Crystal record: OsAlCl6 (R-3m)

This crystal was built from OsTlCl6 (R-3m; itself a constructed crystal) by replacing Tl by Al.

We optimised the atoms and lattice with plane-wave r2SCAN in our DFT code, keeping the symmetry. We then ran the hybrid HSE12 (VASP) on the result. For comparison we relaxed it with PBEsol (our DFT code) and the machine-learned potential PET-OMat-S.

Computing times, on virtual CPUs of a shared Intel Xeon server
Method | k-points | One run
r2SCAN (our DFT code) | 4×4×4 | 2.1 min on 2 CPUs
PBEsol (our DFT code) | 4×4×4 | 1.8 min on 1 CPU
MVS (VASP) | 4×4×4 | not given
r2SCAN+rVV10 (our DFT code) | 4×4×4 | 66 s on 2 CPUs
HSE12 (VASP) | 2×2×2 | not given
PET-OMat-S | n/a | under 1 s on 1 CPU
One run is the wall time to compute the 16-atom cell from scratch, at fixed geometry with those k-points, plus any analysis of its bands, orbitals and charges, which differs between methods.

An atom moved by 0.8 Å as the cell relaxed, so its bonds may not be those that it was built with. The cell's proportions changed by 79% as it relaxed. Spin-orbit coupling is left out of the properties listed below, though the crystal holds Os. HSE12 is a refit of the screened hybrid HSE06, with more exact exchange. Bulk OsAlCl6 was computed with one antiparallel order, which can lower its symmetry. At its relaxed geometry under PBEsol, the parallel order ends about 45 meV per magnetic atom lower, so the moment, gap and stability given are not the ground state's. A review of the runs doubts the band gap from r2SCAN (our DFT code) and r2SCAN+rVV10 (our DFT code), as the run may have ended in a false, metastable or unconverged electronic or spin state.

data_OsAlCl6
_symmetry_space_group_name_H-M 'R-3m'
_symmetry_Int_Tables_number 166
_cell_length_a 12.343
_cell_length_b 12.343
_cell_length_c 5.969
_cell_angle_alpha 90
_cell_angle_beta 90
_cell_angle_gamma 120
loop_
_atom_site_label
_atom_site_fract_x
_atom_site_fract_y
_atom_site_fract_z
Cl1 0.1701 0.085 0.2451
Os1 0 0 0.5
Al1 0 0 0

At 0 K, r2SCAN finds it unstable in this magnetic order.

Property | r2SCAN | HSE12 | PBEsol | PET-OMat-S
Band gap (eV) | 0.00 | 1.41 | 0.00 | n/a
Formation energy (eV/atom) | −1.060 | n/a | −0.928 | −1.069
Volume per atom (Å³) | 32.81 | n/a | 33.47 | 36.74

It has no band gap in r2SCAN. The hybrid HSE06 in the program VASP has no result, as it failed a test of convergence.